Relaxed point defects in Ag2BeSnSeS3 (Cm)

Each is one defect in a periodic cell, named by the atoms that it adds and removes. Nearby atoms may have rearranged, and its site needn't be the most stable one. Unless it was free, the lattice is the bulk crystal's, which may come from another functional.

One Se vacancy (Ag16Be8S24Se7Sn8), relaxed in r2SCAN+rVV10:
63
Lattice="-7.5624 7.4018 0.0293 7.5624 7.4018 -0.0293 0.058 -22.2055 -12.3221" pbc="T T T"
Ag -0.163 -20.583 -12.299
Ag 4.086 -16.799 -12.266
Ag 0.156 -16.513 -12.311
Ag 0.156 -13.094 -12.311
Ag 4.086 -12.809 -12.266
Ag -0.163 -9.024 -12.299
S -5.559 -13.098 -10.713
S 2.003 -9.108 -10.743
S -1.703 -16.868 -10.607
S 2.073 -16.518 -10.642
S 2.073 -13.089 -10.642
S -1.703 -12.739 -10.607
S 5.838 -12.904 -10.429
S -1.724 -9.301 -10.4
Be 2.521 -7.402 -9.759
Be 2.136 -14.804 -9.364
Sn -1.718 -14.804 -9.297
Be -1.591 -11.053 -9.29
Sn 2.128 -11.077 -9.267
Be -1.591 -3.751 -9.29
Sn -5.434 -11.129 -9.238
Sn -1.534 -7.402 -8.736
S 3.706 -7.402 -8.12
S -3.888 -7.402 -7.955
S 0.069 -10.933 -7.939
S 0.069 -3.87 -7.939
Se 0.354 0 -7.873
Se 4.211 -3.755 -7.828
Se -3.352 -3.647 -7.799
Ag -0.181 -8.802 -6.558
Ag -0.181 -6.001 -6.558
Ag 0.069 -2.05 -6.194
Ag 0.069 2.05 -6.194
Ag 3.7 -5.763 -6.128
Ag -3.731 -5.709 -6.121
Ag 3.831 -1.693 -6.15
Ag -3.863 -1.639 -6.098
S 1.77 -5.423 -4.586
S -5.793 -1.978 -4.557
S -1.785 -5.748 -4.49
S 1.96 -2.019 -4.488
S -1.829 -1.68 -4.547
S 5.777 -1.654 -4.519
S -1.829 1.68 -4.547
S 1.96 2.019 -4.488
Sn -1.812 -3.696 -3.168
Be 1.984 -3.728 -3.246
Be -1.764 0 -3.243
Be 5.798 0 -3.187
Sn -1.812 3.696 -3.168
Be 1.984 3.728 -3.246
Sn -5.637 0 -3.142
Sn 1.979 0 -3.117
S -0.131 0 -1.905
S -3.892 3.619 -1.907
S 3.67 3.783 -1.936
S -0.106 7.402 -1.836
Se 4.056 7.402 -1.773
Se 0.274 3.659 -1.715
Se 0.274 11.145 -1.715
Se -3.486 7.402 -1.643
Ag -3.645 5.245 0.002
Ag -3.645 9.559 0.002
